Relaxed structures: Fm-3m TiN(100) on R-3m B6O(10-11)

8 cells of TiN(100) on 3 of B6O(10-11), with [010] along [10-1-2]; the film is strained by +3.3% and −4.8% in the plane and +0.7% along its normal. The learned potential PET-MAD placed the film on the substrate, for up to three pairs of terminations. DFT then relaxed up to 6 Å on each side of the interface, with the rest of the substrate held and the rest of the film rigid, and the same atoms of each slab alone.

The interface (144 B, 48 N, 24 O and 48 Ti atoms), relaxed in r2SCAN+rVV10:
264
Lattice="7.4477 4.5773 0 -7.9436 4.5773 0 0 0 43.2" pbc="T T F"
O -7.291 4.977 7.141
O -2.161 4.977 7.141
O 2.97 4.977 7.141
B -1.438 2.268 7.446
B -4.251 6.845 7.446
B 0.879 6.845 7.446
B -5.201 3.11 7.453
B -0.07 3.11 7.453
B 5.06 3.109 7.453
B 0.027 1.421 7.86
B -6.663 3.957 7.859
B -1.533 3.957 7.859
B 3.598 3.957 7.859
B -2.786 5.998 7.86
B 2.344 5.998 7.86
B -4.144 2.707 8.745
B 0.987 2.707 8.745
B -5.084 4.234 8.745
B 0.046 4.234 8.745
B 5.177 4.234 8.745
B -1.827 7.284 8.745
B -1.545 1.151 8.757
B -2.483 2.679 8.757
B 2.647 2.679 8.757
B -4.358 5.728 8.757
B 0.772 5.728 8.757
B -0.166 7.256 8.757
B -0.023 1.477 9.63
B -6.636 3.888 9.631
B -1.506 3.888 9.631
B 3.624 3.888 9.631
B -2.837 6.055 9.63
B 2.294 6.055 9.63
B -5.14 3.147 10.15
B -0.01 3.147 10.15
B 5.121 3.147 10.15
B -1.53 2.213 10.186
B 3.6 2.213 10.186
B 0.787 6.791 10.186
O 0.68 0.417 10.398
O -2.133 4.995 10.398
O 2.997 4.995 10.398
O -4.499 3.542 11.439
O 0.632 3.542 11.439
O 5.762 3.541 11.439
B -2.272 1.757 11.633
B 2.858 1.757 11.633
B 0.045 6.334 11.633
B 1.319 0.811 11.675
B -1.494 5.388 11.675
B 3.636 5.388 11.675
B -3.79 2.481 12.207
B 1.341 2.481 12.207
B -5.124 4.653 12.207
B 0.006 4.653 12.207
B 5.137 4.653 12.207
B -1.472 7.059 12.207
B -1.34 1.285 13.075
B 0.348 1.258 13.094
B -2.272 2.801 13.075
B 2.858 2.801 13.075
B -6.664 4.319 13.094
B -1.533 4.319 13.094
B 3.597 4.319 13.094
B -2.465 5.836 13.094
B 2.665 5.836 13.094
B -4.153 5.862 13.075
B 0.977 5.862 13.075
B 0.045 7.379 13.075
B -3.811 2.468 13.961
B 1.319 2.468 13.961
B -5.146 4.64 13.961
B -0.016 4.64 13.961
B 5.115 4.64 13.961
B -1.494 7.045 13.961
B 1.28 0.787 14.535
B -2.311 1.733 14.494
B 2.819 1.733 14.494
B -1.533 5.364 14.535
B 3.597 5.364 14.535
B 0.006 6.31 14.494
O -4.437 3.579 14.729
O 0.693 3.579 14.729
O 5.824 3.579 14.729
O -1.685 2.117 15.789
O 3.445 2.117 15.789
O 0.632 6.695 15.789
B 0.541 0.333 15.983
B -3.811 3.964 16.025
B 1.319 3.964 16.025
B 6.45 3.964 16.025
B -2.272 4.91 15.983
B 2.858 4.91 15.983
B -0.976 1.057 16.558
B -2.311 3.229 16.558
B 2.819 3.229 16.558
B -3.789 5.634 16.558
B 1.341 5.634 16.558
B 0.006 7.806 16.558
B 0.541 1.377 17.425
B -3.85 2.895 17.444
B 1.28 2.895 17.444
B -6.47 4.438 17.425
B -4.782 4.412 17.444
B -1.34 4.438 17.425
B 0.348 4.412 17.444
B 3.791 4.438 17.425
B 5.478 4.412 17.444
B -2.272 5.955 17.425
B 2.858 5.955 17.425
B -1.533 7.472 17.444
B -0.998 1.044 18.311
B -2.333 3.215 18.311
B 2.798 3.215 18.311
B -3.811 5.621 18.311
B 1.319 5.621 18.311
B -0.016 7.793 18.311
B 0.502 0.309 18.844
B -2.311 4.886 18.844
B 2.819 4.886 18.844
B -3.851 3.94 18.885
B 1.28 3.94 18.885
B 6.41 3.94 18.885
O -1.624 2.155 19.079
O 3.507 2.155 19.079
O 0.693 6.732 19.079
O -1.646 5.295 20.098
O 1.11 0.686 20.153
O 3.43 5.258 20.154
B -4.61 3.473 20.317
B 0.564 3.473 20.349
B 5.671 3.512 20.349
B -0.995 2.546 20.363
B -3.804 7.116 20.363
B 1.295 7.103 20.394
B 0.495 1.802 20.933
B -6.125 4.194 20.906
B -0.956 4.219 20.861
B 4.149 4.205 20.933
B -2.293 6.396 20.862
B 2.796 6.373 20.906
B -3.663 3.016 21.743
B -1.989 3.017 21.733
B -4.589 4.524 21.744
B -3.831 6.018 21.734
B -1.069 1.495 21.796
B 3.169 2.947 21.796
B 1.48 3.002 21.828
B 0.561 4.519 21.782
B 5.664 4.542 21.829
B 1.265 6.051 21.836
B -1.341 7.615 21.782
B 0.344 7.552 21.836
B -6.111 4.225 22.645
B -1.009 4.24 22.581
B -2.298 6.341 22.583
B 2.83 6.372 22.645
B 0.453 1.777 22.699
B 4.107 4.179 22.699
B -1.084 2.568 23.156
B -4.555 3.507 23.167
B -3.822 7.03 23.156
B 0.42 3.522 23.275
O -1.444 5.418 23.288
B 1.404 7.17 23.323
B -2.292 7.941 23.276
O -6.898 5.207 23.383
O 3.349 5.225 23.384
N 0.585 4.152 24.743
N -1.657 7.806 24.747
N 1.157 7.022 24.953
Ti -0.641 5.907 25.125
Ti -1.395 3.033 25.289
Ti -4.161 3.753 25.344
Ti -7.133 4.388 25.292
Ti 2.498 5.381 25.287
Ti -3.56 6.536 25.284
N -0.276 1.401 25.518
N -3.2 1.98 25.459
Ti 1.601 2.549 25.506
N 3.434 3.702 25.52
N -2.457 4.803 25.474
Ti 5.325 4.87 25.492
N -5.302 5.414 25.457
N -0.549 5.97 27.312
N -7.175 4.24 27.407
N 2.354 5.416 27.412
Ti -3.236 1.986 27.544
N 1.558 2.556 27.485
N -1.355 3.109 27.511
N -4.294 3.672 27.521
Ti 3.466 3.709 27.547
N 5.306 4.821 27.478
Ti -2.336 4.87 27.55
Ti -5.29 5.393 27.549
N -3.47 6.544 27.511
Ti 1.223 7.061 27.53
Ti -0.32 1.378 27.553
Ti 0.493 4.289 27.608
Ti -1.612 7.642 27.608
Ti 1.541 2.519 29.605
Ti -1.386 3.084 29.633
Ti -4.262 3.69 29.618
Ti -7.139 4.291 29.585
N 0.509 4.26 29.64
Ti 5.308 4.843 29.603
Ti 2.401 5.41 29.588
Ti -0.569 5.961 29.578
Ti -3.529 6.516 29.639
N 1.308 7.11 29.609
N -1.6 7.686 29.639
N -0.298 1.395 29.669
N -3.223 1.967 29.67
N 3.423 3.684 29.667
N -2.409 4.83 29.657
N -5.326 5.395 29.67
N 1.56 2.536 31.736
N -1.357 3.108 31.736
N -4.274 3.681 31.736
N -7.191 4.253 31.736
N 5.284 4.825 31.736
N 2.367 5.397 31.736
N -0.55 5.969 31.736
N -3.467 6.541 31.736
Ti -0.304 1.393 31.769
Ti -3.221 1.965 31.769
Ti 3.42 3.681 31.769
Ti 0.503 4.253 31.769
Ti -2.414 4.826 31.769
Ti -5.331 5.398 31.769
Ti 1.31 7.114 31.769
Ti -1.607 7.686 31.769
N -0.302 1.391 33.877
N -3.219 1.964 33.877
Ti 1.557 2.536 33.853
Ti -1.36 3.108 33.853
Ti -4.276 3.68 33.853
N 3.422 3.68 33.877
Ti -7.193 4.252 33.853
N 0.505 4.252 33.877
N -2.412 4.824 33.877
Ti 5.281 4.824 33.853
N -5.329 5.396 33.877
Ti 2.364 5.397 33.853
Ti -0.553 5.969 33.853
Ti -3.47 6.541 33.853
N 1.312 7.113 33.877
N -1.605 7.685 33.877
Ti -0.303 1.392 35.867
Ti -3.22 1.964 35.867
Ti 3.421 3.68 35.867
Ti 0.504 4.252 35.867
Ti -2.413 4.825 35.867
Ti -5.33 5.397 35.867
Ti 1.311 7.113 35.867
Ti -1.606 7.685 35.867
N 1.562 2.538 36.068
N -1.355 3.11 36.068
N -4.271 3.682 36.068
N -7.188 4.254 36.068
N 5.286 4.827 36.068
N 2.369 5.399 36.068
N -0.547 5.971 36.068
N -3.464 6.543 36.068

The strained slab of Fm-3m TiN(100) alone (48 N and 48 Ti atoms), relaxed in r2SCAN+rVV10:
96
Lattice="7.4477 4.5773 0 -7.9436 4.5773 0 0 0 24" pbc="T T F"
N -0.34 1.368 6.657
N -3.256 1.94 6.657
N 3.384 3.657 6.657
N 0.467 4.229 6.657
N -2.449 4.801 6.657
N -5.366 5.373 6.657
N 1.274 7.09 6.657
N -1.643 7.662 6.657
Ti 1.522 2.512 6.841
Ti -1.395 3.084 6.841
Ti -4.311 3.657 6.841
Ti -7.228 4.229 6.841
Ti 5.246 4.801 6.841
Ti 2.329 5.373 6.841
Ti -0.588 5.945 6.841
Ti -3.504 6.517 6.841
N 1.522 2.512 8.815
N -1.395 3.084 8.815
N -4.311 3.657 8.815
N -7.228 4.229 8.815
N 5.246 4.801 8.815
N 2.329 5.373 8.815
N -0.588 5.945 8.815
N -3.505 6.518 8.815
Ti -0.34 1.368 8.87
Ti -3.256 1.94 8.87
Ti 3.384 3.657 8.87
Ti 0.467 4.229 8.87
Ti -2.45 4.801 8.87
Ti -5.366 5.373 8.87
Ti 1.274 7.09 8.87
Ti -1.643 7.662 8.87
Ti 1.523 2.513 10.914
Ti -1.394 3.085 10.914
Ti -4.311 3.657 10.914
Ti -7.228 4.229 10.914
Ti 5.246 4.801 10.914
Ti 2.329 5.373 10.914
Ti -0.587 5.946 10.914
Ti -3.504 6.518 10.914
N -0.339 1.368 10.975
N -3.256 1.94 10.975
N 3.385 3.657 10.975
N 0.468 4.229 10.975
N -2.449 4.801 10.975
N -5.366 5.373 10.975
N 1.275 7.09 10.975
N -1.642 7.662 10.975
N 1.524 2.512 13.046
N -1.393 3.084 13.046
N -4.31 3.656 13.046
N -7.227 4.229 13.046
N 5.248 4.801 13.046
N 2.331 5.373 13.046
N -0.586 5.945 13.046
N -3.503 6.517 13.046
Ti -0.34 1.368 13.079
Ti -3.257 1.94 13.079
Ti 3.384 3.657 13.079
Ti 0.467 4.229 13.079
Ti -2.45 4.801 13.079
Ti -5.367 5.373 13.079
Ti 1.274 7.09 13.079
Ti -1.643 7.662 13.079
N -0.338 1.367 15.187
N -3.255 1.939 15.187
Ti 1.521 2.511 15.163
Ti -1.396 3.084 15.163
Ti -4.312 3.656 15.163
N 3.386 3.656 15.187
Ti -7.229 4.228 15.163
N 0.469 4.228 15.187
N -2.448 4.8 15.187
Ti 5.245 4.8 15.163
N -5.365 5.372 15.187
Ti 2.328 5.372 15.163
Ti -0.588 5.944 15.163
Ti -3.505 6.517 15.163
N 1.276 7.089 15.187
N -1.641 7.661 15.187
Ti -0.339 1.367 17.177
Ti -3.255 1.94 17.177
Ti 3.385 3.656 17.177
Ti 0.468 4.228 17.177
Ti -2.449 4.8 17.177
Ti -5.365 5.372 17.177
Ti 1.275 7.089 17.177
Ti -1.642 7.661 17.177
N 1.527 2.514 17.378
N -1.39 3.086 17.378
N -4.307 3.658 17.378
N -7.224 4.23 17.378
N 5.25 4.802 17.378
N 2.333 5.375 17.378
N -0.583 5.947 17.378
N -3.5 6.519 17.378
